Relaxed structures: F-43m ZnTe(111)B on P63/mmc MoSe2(0001)

4 cells of ZnTe(111)B on 7 of MoSe2(0001), with [01-1] along [5-4-10]; the film is strained by +1.8% and +1.8% in the plane and −1.0% along its normal. The learned potential PET-MAD placed the film on the substrate, for up to three pairs of terminations. DFT then relaxed up to 6 Å on each side of the interface, with the rest of the substrate held and the rest of the film rigid, and the same atoms of each slab alone.

The interface (28 Mo, 56 Se, 28 Te and 28 Zn atoms), relaxed in r2SCAN+rVV10:
140
Lattice="-1.655 8.5995 0 -6.6199 -5.733 0 0 0 61.44" pbc="T T F"
Se -6.615 -1.911 6.933
Se -3.305 -1.911 6.933
Se -4.96 0.955 6.933
Se -1.65 0.955 6.933
Se -6.615 3.822 6.933
Se -3.305 3.822 6.933
Se -1.65 6.688 6.933
Mo -6.617 -3.823 8.587
Mo -4.962 -0.956 8.587
Mo -1.652 -0.956 8.587
Mo -6.617 1.91 8.587
Mo -3.307 1.91 8.587
Mo -4.962 4.777 8.587
Mo -1.652 4.777 8.587
Se -6.617 -1.912 10.236
Se -3.307 -1.912 10.236
Se -4.962 0.954 10.236
Se -1.653 0.954 10.236
Se -6.617 3.821 10.236
Se -3.308 3.821 10.236
Se -1.653 6.687 10.236
Se -6.62 -3.822 13.521
Se -4.965 -0.955 13.521
Se -1.655 -0.956 13.521
Se -6.62 1.911 13.521
Se -3.31 1.911 13.521
Se -4.965 4.777 13.521
Se -1.655 4.777 13.521
Mo -6.62 -1.911 15.181
Mo -3.31 -1.911 15.181
Mo -4.965 0.956 15.181
Mo -1.655 0.955 15.181
Mo -6.62 3.822 15.181
Mo -3.31 3.822 15.181
Mo -1.655 6.689 15.181
Se -6.62 -3.822 16.84
Se -4.965 -0.955 16.84
Se -1.655 -0.956 16.84
Se -6.62 1.911 16.84
Se -3.31 1.911 16.84
Se -4.965 4.777 16.84
Se -1.655 4.777 16.84
Se -6.62 -1.911 20.084
Se -3.31 -1.911 20.084
Se -4.965 0.956 20.084
Se -1.655 0.955 20.084
Se -6.62 3.822 20.084
Se -3.31 3.822 20.084
Se -1.655 6.689 20.084
Mo -6.62 -3.822 21.743
Mo -4.965 -0.955 21.743
Mo -1.655 -0.956 21.743
Mo -6.62 1.911 21.743
Mo -3.31 1.911 21.743
Mo -4.965 4.777 21.743
Mo -1.655 4.777 21.743
Se -6.62 -1.911 23.403
Se -3.31 -1.911 23.403
Se -4.965 0.956 23.403
Se -1.655 0.955 23.403
Se -6.62 3.822 23.403
Se -3.31 3.822 23.403
Se -1.655 6.689 23.403
Se -6.627 -3.806 26.645
Se -3.324 1.911 26.647
Se -1.664 -0.966 26.659
Se -4.965 -0.948 26.664
Se -6.635 1.911 26.679
Se -4.977 4.788 26.678
Se -1.672 4.786 26.662
Mo -6.631 -1.896 28.313
Mo -3.32 -1.894 28.337
Mo -4.964 0.955 28.324
Mo -1.66 0.956 28.293
Mo -6.646 3.834 28.314
Mo -3.317 3.809 28.317
Mo -1.677 6.684 28.334
Se -6.649 -3.802 29.959
Se -4.978 -0.948 29.995
Se -1.661 -0.934 29.985
Se -6.618 1.926 29.987
Se -3.296 1.895 29.963
Se -4.981 4.767 29.988
Se -1.675 4.767 29.984
Zn -5.703 3.425 32.148
Te -6.935 -0.15 33.323
Te -2.855 -1.674 33.429
Te -6.102 -4.581 33.605
Te -3.732 2.651 33.632
Zn -1.104 3.318 34.263
Zn -4.535 0.14 34.395
Zn -2.054 7.28 34.378
Zn -5.273 4.725 34.606
Te -1.204 3.076 36.935
Te -4.516 0.214 37.037
Te -2.029 7.376 37.027
Te -5.34 4.522 37.159
Zn -5.341 -2.173 37.872
Zn -2.031 0.693 37.872
Zn -6.168 2.126 37.872
Zn -2.858 4.993 37.872
Te -5.341 -2.174 40.511
Te -2.032 0.693 40.511
Te -6.169 2.126 40.511
Te -2.859 4.993 40.511
Zn -6.168 -4.562 41.352
Zn -2.858 -1.696 41.352
Zn -6.996 -0.262 41.352
Zn -3.686 2.604 41.352
Te -6.169 -4.562 43.991
Te -2.859 -1.696 43.991
Te -6.996 -0.263 43.991
Te -3.686 2.604 43.991
Zn -4.513 0.215 44.831
Zn -1.203 3.082 44.831
Zn -5.341 4.515 44.831
Zn -2.031 7.382 44.831
Te -4.514 0.215 47.47
Te -1.204 3.082 47.47
Te -5.341 4.515 47.47
Te -2.032 7.381 47.47
Zn -5.341 -2.173 48.311
Zn -2.031 0.693 48.311
Zn -6.168 2.126 48.311
Zn -2.858 4.993 48.311
Te -5.342 -2.173 50.939
Te -2.036 0.689 50.939
Te -6.168 2.12 50.939
Te -2.86 4.99 50.964
Zn -6.169 -4.564 51.746
Zn -2.865 -1.69 51.824
Zn -6.987 -0.262 51.827
Zn -3.69 2.594 51.827
Te -6.173 -4.57 54.426
Te -2.995 -1.553 54.475
Te -6.801 -0.232 54.48
Te -3.757 2.401 54.48
Zn -1.328 3.21 54.503
Zn -5.166 4.538 54.505
Zn -2.094 7.204 54.503

The strained slab of F-43m ZnTe(111)B alone (28 Te and 28 Zn atoms), relaxed in r2SCAN+rVV10:
56
Lattice="-1.655 8.5995 0 -6.6199 -5.733 0 0 0 34.56" pbc="T T F"
Te -6.172 -4.552 6.645
Te -2.886 -1.655 6.787
Te -6.972 -0.244 6.782
Te -3.706 2.567 6.781
Zn -2.868 5 7.312
Zn -1.081 2.952 7.765
Zn -5.532 4.497 7.768
Zn -1.979 7.575 7.768
Zn -4.525 0.235 7.942
Te -1.203 3.082 10.421
Te -5.352 4.519 10.422
Te -2.032 7.396 10.423
Te -4.518 0.221 10.517
Zn -5.344 -2.165 11.281
Zn -2.034 0.701 11.281
Zn -6.171 2.134 11.281
Zn -2.861 5.001 11.281
Te -5.345 -2.166 13.92
Te -2.035 0.701 13.92
Te -6.172 2.134 13.92
Te -2.862 5.001 13.92
Zn -6.171 -4.554 14.761
Zn -2.861 -1.688 14.761
Zn -6.999 -0.254 14.761
Zn -3.689 2.612 14.761
Te -6.172 -4.554 17.4
Te -2.862 -1.688 17.4
Te -7 -0.255 17.4
Te -3.69 2.612 17.4
Zn -4.516 0.223 18.24
Zn -1.206 3.09 18.24
Zn -5.344 4.523 18.24
Zn -2.034 7.39 18.24
Te -4.517 0.223 20.88
Te -1.207 3.09 20.88
Te -5.345 4.523 20.88
Te -2.035 7.389 20.88
Zn -5.344 -2.165 21.72
Zn -2.034 0.701 21.72
Zn -6.171 2.134 21.72
Zn -2.861 5.001 21.72
Te -5.345 -2.165 24.348
Te -2.039 0.697 24.349
Te -6.172 2.128 24.348
Te -2.863 4.998 24.373
Zn -6.172 -4.556 25.155
Zn -2.868 -1.682 25.233
Zn -6.991 -0.254 25.236
Zn -3.693 2.602 25.236
Te -6.176 -4.562 27.835
Te -2.999 -1.545 27.884
Te -6.804 -0.224 27.889
Te -3.76 2.409 27.889
Zn -1.331 3.218 27.912
Zn -5.169 4.546 27.914
Zn -2.097 7.212 27.912

The interface (28 Mo, 56 Se, 28 Te and 28 Zn atoms), relaxed in r2SCAN+rVV10:
140
Lattice="-1.655 8.5995 0 -6.6199 -5.733 0 0 0 64.8" pbc="T T F"
Se -6.615 -1.911 6.702
Se -3.305 -1.911 6.702
Se -4.96 0.955 6.702
Se -1.65 0.955 6.702
Se -6.615 3.822 6.702
Se -3.305 3.822 6.702
Se -1.65 6.688 6.702
Mo -6.617 -3.823 8.357
Mo -4.962 -0.956 8.357
Mo -1.652 -0.956 8.357
Mo -6.617 1.91 8.357
Mo -3.307 1.91 8.357
Mo -4.962 4.777 8.357
Mo -1.652 4.777 8.357
Se -6.617 -1.912 10.005
Se -3.307 -1.912 10.005
Se -4.962 0.954 10.005
Se -1.653 0.954 10.005
Se -6.617 3.821 10.005
Se -3.308 3.821 10.005
Se -1.653 6.687 10.005
Se -6.62 -3.822 13.29
Se -4.965 -0.955 13.29
Se -1.655 -0.956 13.29
Se -6.62 1.911 13.29
Se -3.31 1.911 13.29
Se -4.965 4.777 13.29
Se -1.655 4.777 13.29
Mo -6.62 -1.911 14.95
Mo -3.31 -1.911 14.95
Mo -4.965 0.956 14.95
Mo -1.655 0.955 14.95
Mo -6.62 3.822 14.95
Mo -3.31 3.822 14.95
Mo -1.655 6.689 14.95
Se -6.62 -3.822 16.609
Se -4.965 -0.955 16.609
Se -1.655 -0.956 16.609
Se -6.62 1.911 16.609
Se -3.31 1.911 16.609
Se -4.965 4.777 16.609
Se -1.655 4.777 16.609
Se -6.62 -1.911 19.853
Se -3.31 -1.911 19.853
Se -4.965 0.956 19.853
Se -1.655 0.955 19.853
Se -6.62 3.822 19.853
Se -3.31 3.822 19.853
Se -1.655 6.689 19.853
Mo -6.62 -3.822 21.512
Mo -4.965 -0.955 21.512
Mo -1.655 -0.956 21.512
Mo -6.62 1.911 21.512
Mo -3.31 1.911 21.512
Mo -4.965 4.777 21.512
Mo -1.655 4.777 21.512
Se -6.62 -1.911 23.172
Se -3.31 -1.911 23.172
Se -4.965 0.956 23.172
Se -1.655 0.955 23.172
Se -6.62 3.822 23.172
Se -3.31 3.822 23.172
Se -1.655 6.689 23.172
Se -6.614 -3.823 26.415
Se -4.963 -0.955 26.413
Se -1.653 -0.95 26.415
Se -6.621 1.909 26.415
Se -3.309 1.912 26.415
Se -4.961 4.779 26.415
Se -1.652 4.776 26.415
Mo -6.613 -1.913 28.072
Mo -3.308 -1.907 28.072
Mo -4.966 0.953 28.072
Mo -1.652 0.96 28.074
Mo -6.615 3.819 28.074
Mo -3.308 3.822 28.073
Mo -1.657 6.687 28.074
Se -6.607 -3.823 29.73
Se -4.963 -0.955 29.735
Se -1.656 -0.946 29.729
Se -6.623 1.904 29.728
Se -3.316 1.913 29.727
Se -4.958 4.785 29.726
Se -1.649 4.771 29.726
Te -1.618 1.857 33.213
Te -5.844 3.322 33.213
Te -2.457 6.26 33.213
Zn -3.932 2.007 34.333
Zn -8.271 2.859 34.268
Zn -1.429 4.173 34.326
Zn -4.555 5.255 34.326
Te -3.314 -2.867 36.877
Te -7.424 -1.445 36.876
Te -4.139 1.402 36.88
Te -8.269 2.853 36.9
Zn -5.794 -3.385 37.712
Zn -2.451 -0.49 37.712
Zn -6.634 0.958 37.712
Zn -3.304 3.805 37.724
Te -5.783 -3.356 40.359
Te -2.473 -0.489 40.359
Te -6.61 0.944 40.359
Te -3.3 3.81 40.359
Zn -4.955 -0.968 41.199
Zn -1.645 1.899 41.199
Zn -5.782 3.332 41.199
Zn -2.472 6.198 41.199
Te -4.955 -0.967 43.839
Te -1.645 1.899 43.839
Te -5.783 3.333 43.839
Te -2.473 6.199 43.839
Zn -7.437 -1.446 44.679
Zn -4.127 1.421 44.679
Zn -8.265 2.854 44.679
Zn -4.955 5.721 44.679
Te -7.438 -1.445 47.318
Te -4.128 1.422 47.318
Te -8.265 2.855 47.318
Te -4.955 5.721 47.318
Zn -5.782 -3.357 48.158
Zn -2.472 -0.49 48.158
Zn -6.61 0.943 48.158
Zn -3.3 3.81 48.158
Te -5.783 -3.356 50.798
Te -2.473 -0.489 50.798
Te -6.61 0.944 50.798
Te -3.3 3.81 50.798
Zn -4.96 -0.968 51.607
Zn -1.641 1.905 51.6
Zn -5.78 3.332 51.577
Zn -2.466 6.195 51.595
Te -5.091 -0.995 54.305
Te -1.601 2.019 54.295
Te -5.781 3.329 54.321
Te -2.393 6.106 54.279
Zn -3.273 -2.789 54.505
Zn -0.081 -0.033 54.507
Zn -4.064 1.342 54.513
Zn -0.832 4.295 55.703
Te -0.956 4.369 58.105

The strained slab of F-43m ZnTe(111)B alone (28 Te and 28 Zn atoms), relaxed in r2SCAN+rVV10:
56
Lattice="-1.655 8.5995 0 -6.6199 -5.733 0 0 0 38.4" pbc="T T F"
Te -1.614 1.846 6.757
Te -5.839 3.308 6.756
Te -2.455 6.246 6.755
Zn -8.267 2.845 7.819
Zn -3.929 1.993 7.88
Zn -1.426 4.161 7.874
Zn -4.552 5.242 7.872
Te -7.423 -1.457 10.424
Te -4.135 1.389 10.427
Te -8.267 2.841 10.448
Te -4.967 5.718 10.424
Zn -5.792 -3.396 11.261
Zn -2.45 -0.503 11.261
Zn -6.63 0.945 11.261
Zn -3.302 3.792 11.274
Te -5.782 -3.379 13.907
Te -2.472 -0.512 13.907
Te -6.609 0.921 13.907
Te -3.299 3.788 13.907
Zn -4.954 -0.991 14.747
Zn -1.644 1.876 14.747
Zn -5.781 3.309 14.747
Zn -2.471 6.176 14.747
Te -4.954 -0.99 17.386
Te -1.644 1.877 17.386
Te -5.782 3.31 17.386
Te -2.472 6.176 17.386
Zn -7.436 -1.468 18.227
Zn -4.126 1.398 18.227
Zn -8.264 2.832 18.227
Zn -4.954 5.698 18.227
Te -7.437 -1.468 20.866
Te -4.127 1.399 20.866
Te -8.264 2.832 20.866
Te -4.954 5.699 20.866
Zn -5.781 -3.379 21.706
Zn -2.471 -0.513 21.706
Zn -6.609 0.921 21.706
Zn -3.299 3.787 21.706
Te -5.782 -3.379 24.345
Te -2.472 -0.512 24.345
Te -6.609 0.921 24.345
Te -3.299 3.788 24.345
Zn -1.64 1.883 25.148
Zn -5.779 3.31 25.125
Zn -2.466 6.172 25.143
Zn -4.959 -0.991 25.155
Te -1.6 1.996 27.843
Te -2.392 6.083 27.827
Te -5.09 -1.018 27.852
Te -5.78 3.306 27.868
Zn -3.272 -2.812 28.052
Zn -0.08 -0.055 28.055
Zn -4.064 1.32 28.06
Zn -0.831 4.273 29.251
Te -0.956 4.347 31.653
